Relaxed structures: Li2HfTeO6

One point defect at a time was put into Li2HfTeO6: O vacancy (4-fold site); Hf vacancy. The perfect cell has 70 atoms. Its lattice was held, and the atoms relaxed.

Li2HfTeO6 (R3), relaxed in r2SCAN:
{"group": "R3", "cell": {"a": 5.154, "c": 13.819}, "sites": [["Hf", "3a", 0, 0, 0.216], ["Li", "3a", 0, 0, 0.0014], ["Li", "3a", 0, 0, 0.4918], ["O", "9b", 0.0044, 0.3751, 0.4533], ["O", "9b", 0.0482, 0.689, 0.2932], ["Te", "3a", 0, 0, 0.7121]]}

Li2HfTeO6 (R3), relaxed in PBEsol:
{"group": "R3", "cell": {"a": 5.163, "c": 13.811}, "sites": [["Hf", "3a", 0, 0, 0.7839], ["Li", "3a", 0, 0, 0.5076], ["Li", "3a", 0, 0, 0.9986], ["O", "9b", 0.0221, 0.714, 0.374], ["O", "9b", 0.0406, 0.3358, 0.8797], ["Te", "3a", 0, 0, 0.2877]]}

Li2HfTeO6 (R3), relaxed in r2SCAN+D3(BJ):
{"group": "R3", "cell": {"a": 5.131, "c": 13.78}, "sites": [["Hf", "3a", 0, 0, 0.784], ["Li", "3a", 0, 0, 0.5071], ["Li", "3a", 0, 0, 0.9979], ["O", "9b", 0.0198, 0.713, 0.3738], ["O", "9b", 0.0396, 0.3373, 0.8802], ["Te", "3a", 0, 0, 0.288]]}

A neutral O vacancy (4-fold site) in Li2HfTeO6 (R3), 70-atom cell, relaxed in r2SCAN:
69
Lattice="-2.5768 7.4387 -4.6064 7.7305 -1.4877 -4.6064 -5.1537 -5.9509 -4.6064" pbc="T T T"
O 1.692 -3.155 -10.874
O 1.905 3.014 -10.869
O -0.615 -1.466 -10.842
O -3.538 0.18 -10.836
O 1.625 0.191 -10.84
O -0.931 1.299 -10.809
Te -5.162 0.026 -9.843
Te 0.03 -0.005 -9.816
Te 2.577 4.475 -9.829
Li -0.061 -3.027 -9.275
Li -2.549 1.484 -9.22
Li 2.578 1.494 -9.248
O -1.967 -3.153 -8.71
O 3.351 -3.133 -8.703
O -4.324 -1.258 -8.659
O -4.468 1.391 -8.652
O -1.702 3.235 -8.677
O 3.433 3.195 -8.655
O 1.048 4.36 -8.672
O 1.098 -4.529 -8.623
O 0.891 -1.268 -8.604
O -6.665 -0.076 -8.641
O -1.499 -0.141 -8.619
O 3.602 -0.095 -8.625
O 0.696 1.337 -8.57
Hf 2.669 -1.647 -7.695
Hf 0.002 -5.94 -7.586
Hf -2.613 -1.571 -7.637
Hf -5.151 2.994 -7.604
Hf 0.02 3.002 -7.55
Hf 5.161 2.964 -7.584
Li -2.562 -4.514 -6.964
Li -0.27 -0.003 -6.996
Li -5.137 0.012 -6.862
Li 5.132 0.028 -6.809
Li -2.602 4.462 -6.755
Li 2.556 -4.501 -6.713
Li 2.601 4.483 -6.749
O -0.622 -4.412 -6.275
O -3.549 -2.859 -6.276
O 1.615 -2.719 -6.277
O -0.976 -1.68 -6.275
O -3.233 0.003 -6.268
O -0.996 1.651 -6.274
O -3.537 2.785 -6.255
O 1.591 2.907 -6.257
O -0.689 4.529 -6.285
O 4.175 -1.632 -6.243
O 4.287 1.712 -6.233
Te -5.156 -3.019 -5.263
Te 2.522 1.403 -5.336
Te 0.009 -2.95 -5.239
Te -2.591 1.477 -5.236
Li -2.509 -1.495 -4.728
Li 0.008 2.973 -4.615
Li 2.628 -1.513 -4.428
O -4.306 -4.265 -4.056
O 0.696 -1.529 -4.126
O -1.905 2.857 -4.07
O -1.504 -3.053 -4.037
O 5.837 -1.603 -4.035
O -1.767 0.202 -4.044
O 0.983 1.419 -3.988
O 3.437 0.192 -3.941
Hf -0.01 0.027 -2.999
O -0.996 -1.318 -1.653
O 1.616 -0.172 -1.656
O -0.712 1.481 -1.634
Li -0.002 -0.019 -0.027

A neutral O vacancy (4-fold site) in Li2HfTeO6 (R3), 70-atom cell, relaxed in PBEsol:
69
Lattice="-2.5814 7.4518 -4.6036 7.7441 -1.4904 -4.6036 -5.1628 -5.9614 -4.6036" pbc="T T T"
O 1.69 -3.155 -10.873
O 1.907 3.011 -10.867
O -0.615 -1.479 -10.839
O -3.535 0.183 -10.832
O 1.636 0.194 -10.838
O -0.941 1.307 -10.805
Te -5.171 0.026 -9.841
Te 0.031 -0.004 -9.812
Te 2.58 4.483 -9.826
Li -0.059 -3.029 -9.262
Li -2.553 1.486 -9.206
Li 2.582 1.5 -9.238
O -1.967 -3.154 -8.698
O 3.365 -3.14 -8.692
O -1.702 3.236 -8.666
O 1.046 4.366 -8.661
O 1.098 -4.537 -8.609
O -4.33 -1.265 -8.65
O 0.893 -1.274 -8.592
O -6.679 -0.075 -8.629
O -1.507 -0.14 -8.608
O 3.602 -0.093 -8.612
O 0.701 1.339 -8.554
O -4.473 1.396 -8.641
O 3.441 3.198 -8.642
Hf 2.675 -1.654 -7.698
Hf 0 -5.952 -7.583
Hf -2.617 -1.571 -7.632
Hf -5.161 2.999 -7.601
Hf 5.171 2.969 -7.581
Hf 0.021 3.006 -7.546
Li -2.566 -4.52 -6.963
Li -0.272 -0.003 -6.991
Li -5.145 0.012 -6.863
Li 5.14 0.027 -6.809
Li -2.609 4.471 -6.757
Li 2.606 4.49 -6.753
Li 2.559 -4.51 -6.727
O -0.623 -4.428 -6.279
O -3.548 -2.863 -6.278
O 1.627 -2.716 -6.276
O -0.986 -1.678 -6.273
O -3.239 -0.006 -6.268
O -0.992 1.656 -6.275
O -3.55 2.794 -6.256
O 1.588 2.918 -6.256
O -0.693 4.53 -6.287
O 4.17 -1.627 -6.24
O 4.303 1.718 -6.232
Te -5.166 -3.027 -5.264
Te 2.531 1.411 -5.331
Te 0.01 -2.956 -5.239
Te -2.596 1.479 -5.234
Li -2.512 -1.498 -4.722
Li 0.009 2.978 -4.608
Li 2.635 -1.519 -4.442
O 0.7 -1.526 -4.121
O -1.906 2.864 -4.061
O -4.313 -4.277 -4.047
O -1.509 -3.057 -4.026
O 5.849 -1.603 -4.026
O -1.772 0.2 -4.031
O 0.98 1.422 -3.982
O 3.443 0.186 -3.933
Hf -0.009 0.027 -3
O -0.993 -1.315 -1.659
O 1.611 -0.166 -1.659
O -0.719 1.473 -1.635
Li -0.004 -0.02 -0.02

A neutral Hf vacancy in Li2HfTeO6 (R3), 70-atom cell, spin-polarized, relaxed in r2SCAN:
{"group": "R3", "cell": {"a": 13.635, "c": 13.819}, "sites": [["Hf", "9b", 0.0483, 0.2357, 0.8836], ["Hf", "9b", 0.141, 0.7124, 0.2136], ["Li", "3a", 0, 0, 0.0511], ["Li", "3a", 0, 0, 0.494], ["Li", "9b", 0.0451, 0.2193, 0.1647], ["Li", "9b", 0.0512, 0.2376, 0.6694], ["Li", "9b", 0.1456, 0.7148, 0.4928], ["Li", "9b", 0.1464, 0.7191, 0.9973], ["O", "9b", 0.0115, 0.3382, 0.4546], ["O", "9b", 0.0147, 0.6787, 0.6258], ["O", "9b", 0.034, 0.9097, 0.6238], ["O", "9b", 0.0406, 0.5584, 0.4505], ["O", "9b", 0.0409, 0.5845, 0.7853], ["O", "9b", 0.0432, 0.8845, 0.9594], ["O", "9b", 0.0623, 0.57, 0.1242], ["O", "9b", 0.0739, 0.9059, 0.288], ["O", "9b", 0.127, 0.3827, 0.9609], ["O", "9b", 0.131, 0.0311, 0.784], ["O", "9b", 0.1405, 0.3638, 0.2944], ["O", "9b", 0.1454, 0.0654, 0.1164], ["O", "9b", 0.1563, 0.0525, 0.4474], ["O", "9b", 0.1599, 0.3909, 0.6222], ["Te", "3a", 0, 0, 0.7107], ["Te", "9b", 0.045, 0.2423, 0.3827], ["Te", "9b", 0.1412, 0.7159, 0.7107]]}

A neutral Hf vacancy in Li2HfTeO6 (R3), 70-atom cell, spin-polarized, relaxed in PBEsol:
{"group": "R3", "cell": {"a": 13.659, "c": 13.811}, "sites": [["Hf", "9b", 0.0482, 0.2365, 0.8829], ["Hf", "9b", 0.1423, 0.7136, 0.2144], ["Li", "3a", 0, 0, 0.042], ["Li", "3a", 0, 0, 0.4891], ["Li", "9b", 0.0446, 0.2187, 0.1688], ["Li", "9b", 0.0514, 0.2377, 0.6693], ["Li", "9b", 0.1455, 0.7142, 0.4913], ["Li", "9b", 0.1509, 0.7169, 0.9922], ["O", "9b", 0.0122, 0.6765, 0.6269], ["O", "9b", 0.0123, 0.338, 0.4553], ["O", "9b", 0.0344, 0.9092, 0.6241], ["O", "9b", 0.0402, 0.5576, 0.4509], ["O", "9b", 0.0433, 0.8845, 0.958], ["O", "9b", 0.0444, 0.5851, 0.7889], ["O", "9b", 0.0621, 0.5714, 0.126], ["O", "9b", 0.0757, 0.9093, 0.2886], ["O", "9b", 0.1261, 0.3811, 0.9609], ["O", "9b", 0.1312, 0.031, 0.7849], ["O", "9b", 0.1417, 0.3685, 0.2963], ["O", "9b", 0.1441, 0.0624, 0.1133], ["O", "9b", 0.1585, 0.0539, 0.4495], ["O", "9b", 0.1603, 0.3907, 0.6219], ["Te", "3a", 0, 0, 0.7109], ["Te", "9b", 0.0463, 0.2417, 0.3819], ["Te", "9b", 0.1399, 0.7145, 0.7103]]}

A neutral Hf vacancy in Li2HfTeO6 (R3), 70-atom cell, spin-polarized, relaxed in r2SCAN+D3(BJ):
{"group": "R3", "cell": {"a": 13.574, "c": 13.78}, "sites": [["Hf", "9b", 0.0483, 0.2355, 0.8836], ["Hf", "9b", 0.141, 0.7124, 0.2138], ["Li", "3a", 0, 0, 0.0504], ["Li", "3a", 0, 0, 0.4943], ["Li", "9b", 0.0451, 0.2202, 0.165], ["Li", "9b", 0.0508, 0.2376, 0.6699], ["Li", "9b", 0.1455, 0.715, 0.4938], ["Li", "9b", 0.1464, 0.7188, 0.9984], ["O", "9b", 0.0109, 0.3379, 0.4545], ["O", "9b", 0.0146, 0.6777, 0.6254], ["O", "9b", 0.0351, 0.9103, 0.6235], ["O", "9b", 0.0411, 0.5591, 0.4505], ["O", "9b", 0.0411, 0.5838, 0.7852], ["O", "9b", 0.0426, 0.8856, 0.9594], ["O", "9b", 0.0618, 0.5702, 0.1236], ["O", "9b", 0.073, 0.906, 0.2876], ["O", "9b", 0.1279, 0.3831, 0.9606], ["O", "9b", 0.1316, 0.032, 0.7838], ["O", "9b", 0.1399, 0.364, 0.2939], ["O", "9b", 0.1452, 0.0646, 0.1168], ["O", "9b", 0.1556, 0.0526, 0.4471], ["O", "9b", 0.1595, 0.3901, 0.6221], ["Te", "3a", 0, 0, 0.7106], ["Te", "9b", 0.0449, 0.242, 0.3824], ["Te", "9b", 0.1415, 0.7158, 0.7109]]}
